Relaxed structures from a DFT study of C on Se's site in free-standing monolayer 1T-PtSe2

They can include metastable forms and reference structures, such as a clean host or a free molecule. Learned potentials proposed many of the starting structures, and made any amorphous part.

A slab (CPt25Se49, charge -2), relaxed in HSE06:
75
Lattice="18.4601 0 0 -9.23 15.9869 0 0 0 19" pbc="T T F"
Se 1.834 1.072 8.027
Se 16.628 1.074 8.027
Se 0 4.249 8.027
Se 5.573 1.086 8.24
Se 12.887 1.086 8.24
Se 3.74 4.291 8.242
Se 14.721 4.29 8.242
Se -1.881 7.481 8.239
Se 1.881 7.481 8.239
Se -5.538 13.815 8.24
Se 5.538 13.815 8.24
Se 9.23 13.801 8.242
Se 9.23 1.082 8.326
Se 3.706 10.65 8.325
Se -3.706 10.65 8.325
Se 0 10.652 8.298
Se -1.851 13.858 8.298
Se 1.851 13.858 8.299
Se 7.397 4.272 8.356
Se 11.063 4.271 8.355
Se 5.552 7.468 8.355
Se 9.23 7.461 8.386
Se 12.908 7.468 8.355
Se 7.385 10.643 8.355
Se 11.075 10.643 8.355
Pt 0 0.134 9.391
Pt -1.73 3.13 9.391
Pt 1.73 3.131 9.39
Pt 0 6.412 9.476
Pt -5.523 15.978 9.476
Pt 5.522 15.978 9.476
Pt 7.368 0.004 9.596
Pt 11.092 0.004 9.596
Pt 5.515 3.187 9.589
Pt 12.945 3.187 9.589
Pt -3.672 6.381 9.589
Pt 3.672 6.38 9.589
Pt -1.842 9.576 9.596
Pt 1.842 9.576 9.596
Pt -7.386 12.814 9.589
Pt -3.704 12.801 9.596
Pt 0 12.789 9.594
Pt 3.704 12.801 9.596
Pt 7.386 12.815 9.589
Pt 9.23 3.194 9.654
Pt 7.377 6.391 9.67
Pt 11.083 6.391 9.67
Pt -5.535 9.594 9.653
Pt 5.535 9.594 9.653
Pt 9.23 9.6 9.67
C 0 2.132 9.86
Se 3.578 2.11 10.756
Se 14.882 2.11 10.756
Se -1.77 5.242 10.756
Se 1.77 5.241 10.756
Se -7.422 15.03 10.757
Se 7.422 15.03 10.756
Se 7.354 2.115 10.925
Se 11.106 2.115 10.925
Se 5.495 5.304 10.918
Se 12.965 5.305 10.918
Se -3.663 8.509 10.925
Se 0 8.517 10.89
Se 3.663 8.509 10.925
Se -1.834 11.731 10.906
Se 1.834 11.731 10.906
Se -5.539 11.758 10.925
Se 5.539 11.758 10.925
Se 9.23 11.773 10.918
Se -3.7 14.926 10.89
Se 0 14.907 10.906
Se 3.699 14.925 10.891
Se 9.23 5.32 10.973
Se 7.376 8.531 10.973
Se 11.085 8.531 10.973

A slab (CPt25Se49, charge -2, net moment 2 μB), relaxed in HSE06:
75
Lattice="18.4601 0 0 -9.23 15.9869 0 0 0 19" pbc="T T F"
Se 1.871 1.05 8.043
Se 16.586 1.05 8.043
Se -0.001 4.294 8.043
Se 5.561 1.088 8.21
Se 9.231 1.055 8.25
Se 12.899 1.088 8.209
Se 3.763 4.307 8.192
Se 14.694 4.305 8.19
Se -1.878 7.467 8.209
Se 1.877 7.467 8.211
Se -0.003 10.661 8.228
Se -5.548 13.823 8.212
Se 5.546 13.823 8.212
Se 9.228 13.769 8.193
Se -1.842 13.854 8.232
Se 1.839 13.856 8.23
Se 7.392 4.271 8.333
Se 11.065 4.272 8.329
Se 5.548 7.465 8.332
Se 12.908 7.464 8.33
Se 7.383 10.646 8.334
Se 11.074 10.647 8.334
Se -3.689 10.657 8.253
Se 3.693 10.655 8.256
Se 9.229 7.46 8.365
Pt 3.679 0.007 9.446
Pt 14.779 0.006 9.446
Pt -0.001 0.137 9.373
Pt -1.729 3.128 9.371
Pt 1.726 3.128 9.372
Pt -0.001 6.38 9.446
Pt 7.379 0.012 9.54
Pt 11.08 0.008 9.539
Pt -1.851 9.582 9.539
Pt 1.85 9.582 9.539
Pt -3.707 12.785 9.541
Pt -0.001 12.788 9.535
Pt 3.702 12.787 9.54
Pt 5.51 3.19 9.562
Pt 9.227 3.186 9.618
Pt 12.947 3.19 9.559
Pt -3.674 6.375 9.56
Pt 3.671 6.375 9.563
Pt 7.377 6.389 9.643
Pt 11.082 6.389 9.642
Pt -5.529 9.6 9.619
Pt 5.523 9.6 9.62
Pt 9.23 9.6 9.643
Pt -7.392 12.817 9.564
Pt 7.389 12.816 9.564
C -0.001 2.131 10.018
Se 3.57 2.116 10.746
Se 14.886 2.117 10.745
Se -1.776 5.232 10.745
Se 1.773 5.232 10.746
Se -7.432 15.034 10.747
Se 7.43 15.033 10.747
Se -0.002 8.483 10.808
Se -1.847 11.722 10.835
Se 1.844 11.723 10.835
Se -3.73 14.943 10.807
Se -0.001 14.92 10.835
Se 3.728 14.943 10.808
Se 7.348 2.109 10.89
Se 11.107 2.106 10.885
Se 5.493 5.304 10.892
Se 12.966 5.303 10.89
Se -3.656 8.511 10.887
Se 3.655 8.509 10.892
Se 7.388 8.523 10.947
Se -5.54 11.763 10.895
Se 5.536 11.762 10.895
Se 9.228 11.773 10.894
Se 9.229 5.352 10.957
Se 11.061 8.518 10.952

A slab (CPt25Se49, charge +1, net moment 1 μB), relaxed in rev-vdW-DF2:
75
Lattice="18.5935 0 0 -9.2967 16.1024 0 0 0 19" pbc="T T F"
Se 1.922 1.049 8.047
Se 16.669 1.05 8.046
Se -0.002 4.378 8.029
Se 13.001 1.081 8.249
Se 3.735 4.308 8.226
Se 14.859 4.308 8.226
Se -1.877 7.543 8.229
Se 1.877 7.543 8.229
Se -5.573 13.942 8.249
Se 5.572 13.941 8.246
Se 9.296 13.926 8.221
Se 5.59 1.081 8.252
Se 9.296 1.077 8.302
Se 7.433 4.283 8.321
Se 11.16 4.284 8.32
Se 5.577 7.51 8.311
Se 9.297 7.509 8.329
Se 13.016 7.511 8.311
Se -3.723 10.74 8.293
Se -0.001 10.749 8.278
Se 3.723 10.739 8.292
Se 7.436 10.738 8.313
Se 11.159 10.738 8.314
Se -1.858 13.961 8.285
Se 1.857 13.961 8.284
Pt -0.002 0.143 9.431
Pt -1.708 3.153 9.444
Pt 1.706 3.154 9.442
Pt 3.704 0.008 9.524
Pt 14.888 0.007 9.52
Pt 0 6.444 9.492
Pt 7.428 0.005 9.609
Pt 11.164 0.005 9.608
Pt 5.53 3.216 9.6
Pt 9.297 3.213 9.644
Pt 13.064 3.216 9.599
Pt -3.692 6.419 9.585
Pt 3.693 6.421 9.585
Pt 7.429 6.43 9.644
Pt 11.166 6.43 9.644
Pt -5.574 9.66 9.63
Pt -1.859 9.663 9.598
Pt 1.859 9.663 9.597
Pt 5.575 9.659 9.628
Pt 9.297 9.664 9.638
Pt -7.446 12.911 9.595
Pt -3.723 12.889 9.606
Pt 0 12.887 9.613
Pt 3.722 12.888 9.605
Pt 7.445 12.91 9.593
C 0.005 2.103 9.88
Se 3.58 2.145 10.844
Se 15.014 2.142 10.844
Se -1.777 5.268 10.83
Se 1.779 5.269 10.828
Se -7.5 15.124 10.835
Se 7.498 15.124 10.833
Se 7.398 2.148 10.942
Se 11.197 2.148 10.941
Se 13.062 5.35 10.942
Se 5.533 5.351 10.941
Se 0 8.545 10.896
Se -3.696 8.56 10.932
Se 3.697 8.562 10.931
Se -5.589 11.83 10.935
Se -1.863 11.808 10.936
Se 1.862 11.808 10.935
Se 5.589 11.829 10.934
Se 9.296 11.839 10.932
Se 0 15.038 10.938
Se -3.763 15.053 10.91
Se 3.762 15.052 10.908
Se 9.297 5.36 10.971
Se 7.432 8.585 10.963
Se 11.162 8.585 10.964

A slab (CPt25Se49), relaxed in rev-vdW-DF2:
75
Lattice="18.5935 0 0 -9.2967 16.1024 0 0 0 19" pbc="T T F"
Se 1.924 1.036 8.028
Se 16.67 1.036 8.028
Se 0 4.369 8.028
Se 5.602 1.081 8.237
Se 12.991 1.081 8.237
Se 3.749 4.311 8.213
Se 14.845 4.311 8.213
Se -1.878 7.532 8.237
Se 1.878 7.532 8.237
Se -5.572 13.931 8.237
Se 5.572 13.931 8.237
Se 9.297 13.921 8.213
Se 9.297 1.082 8.295
Se 7.435 4.292 8.322
Se 11.158 4.292 8.322
Se 5.575 7.514 8.322
Se 9.297 7.514 8.343
Se 13.018 7.514 8.322
Se -3.726 10.731 8.296
Se 0 10.738 8.275
Se 3.726 10.731 8.295
Se 7.437 10.738 8.322
Se 11.157 10.738 8.322
Se -1.857 13.954 8.275
Se 1.857 13.954 8.275
Pt 0 0.158 9.411
Pt -1.723 3.142 9.411
Pt 1.723 3.142 9.411
Pt 3.712 0.004 9.5
Pt 14.882 0.004 9.5
Pt 0 6.433 9.5
Pt 7.432 0.002 9.598
Pt 11.161 0.002 9.598
Pt 5.543 3.211 9.592
Pt 9.297 3.218 9.638
Pt 13.051 3.211 9.592
Pt -3.693 6.415 9.592
Pt 3.693 6.415 9.592
Pt -5.576 9.663 9.638
Pt -1.859 9.656 9.598
Pt 1.859 9.656 9.598
Pt 5.576 9.663 9.638
Pt -7.447 12.917 9.592
Pt -3.723 12.885 9.598
Pt 0 12.882 9.605
Pt 3.723 12.885 9.598
Pt 7.447 12.917 9.592
Pt 7.429 6.436 9.65
Pt 11.164 6.436 9.65
Pt 9.297 9.671 9.65
C 0 2.147 9.873
Se 3.591 2.142 10.814
Se 15.003 2.141 10.814
Se -1.79 5.26 10.814
Se 1.79 5.259 10.814
Se -7.497 15.143 10.814
Se 7.497 15.143 10.814
Se 7.404 2.14 10.938
Se 11.189 2.139 10.938
Se 5.538 5.344 10.935
Se 13.055 5.344 10.936
Se 0 8.541 10.895
Se -3.696 8.563 10.938
Se 3.696 8.563 10.938
Se -5.588 11.841 10.938
Se -1.862 11.807 10.93
Se 1.862 11.807 10.93
Se 5.588 11.841 10.938
Se 9.297 11.854 10.935
Se 0 15.032 10.93
Se -3.759 15.052 10.895
Se 3.759 15.052 10.895
Se 9.297 5.36 10.972
Se 7.431 8.592 10.972
Se 11.163 8.592 10.972

A slab (CPt25Se49, charge -1, net moment 1 μB), relaxed in rev-vdW-DF2:
75
Lattice="18.5935 0 0 -9.2967 16.1024 0 0 0 19" pbc="T T F"
Se 1.901 1.05 8.017
Se 16.693 1.051 8.016
Se -0.001 4.34 8.017
Se 5.607 1.088 8.224
Se 12.986 1.088 8.223
Se 3.761 4.319 8.212
Se 14.831 4.319 8.211
Se -1.887 7.533 8.223
Se 1.887 7.533 8.223
Se -5.576 13.923 8.225
Se 5.576 13.923 8.223
Se 9.297 13.91 8.215
Se 9.297 1.086 8.299
Se 7.443 4.296 8.327
Se 11.15 4.296 8.327
Se 5.583 7.518 8.327
Se 13.011 7.519 8.327
Se -3.73 10.729 8.3
Se 0 10.735 8.271
Se 3.73 10.729 8.299
Se 7.437 10.73 8.328
Se 11.157 10.73 8.328
Se -1.86 13.955 8.272
Se 1.86 13.955 8.271
Se 9.297 7.515 8.354
Pt 0 0.15 9.398
Pt -1.732 3.147 9.397
Pt 1.731 3.147 9.397
Pt 3.72 -0.001 9.484
Pt 14.873 -0.001 9.482
Pt 0 6.442 9.482
Pt 7.427 0.004 9.595
Pt 11.166 0.004 9.594
Pt 5.549 3.209 9.589
Pt 9.297 3.218 9.645
Pt 13.044 3.21 9.589
Pt -3.695 6.422 9.589
Pt 3.695 6.422 9.589
Pt -5.576 9.663 9.646
Pt -1.857 9.651 9.594
Pt 1.858 9.651 9.594
Pt 5.576 9.663 9.646
Pt -7.443 12.913 9.591
Pt -3.727 12.889 9.595
Pt 0 12.882 9.596
Pt 3.727 12.889 9.595
Pt 7.442 12.913 9.59
Pt 7.43 6.436 9.659
Pt 11.164 6.437 9.659
Pt 9.297 9.67 9.66
C 0 2.147 9.885
Se 3.593 2.134 10.794
Se 14.999 2.134 10.792
Se -1.786 5.265 10.792
Se 1.786 5.266 10.792
Se -7.489 15.144 10.794
Se 7.488 15.144 10.793
Se 7.405 2.134 10.943
Se 11.188 2.134 10.943
Se 5.535 5.342 10.936
Se 13.058 5.343 10.936
Se -3.692 8.566 10.944
Se 0 8.55 10.894
Se 3.692 8.566 10.943
Se -5.583 11.843 10.945
Se -1.854 11.811 10.925
Se 1.854 11.811 10.925
Se 5.583 11.843 10.944
Se 9.296 11.858 10.938
Se -3.751 15.048 10.895
Se 0 15.023 10.924
Se 3.751 15.048 10.894
Se 9.297 5.359 10.983
Se 7.431 8.591 10.984
Se 11.163 8.592 10.984
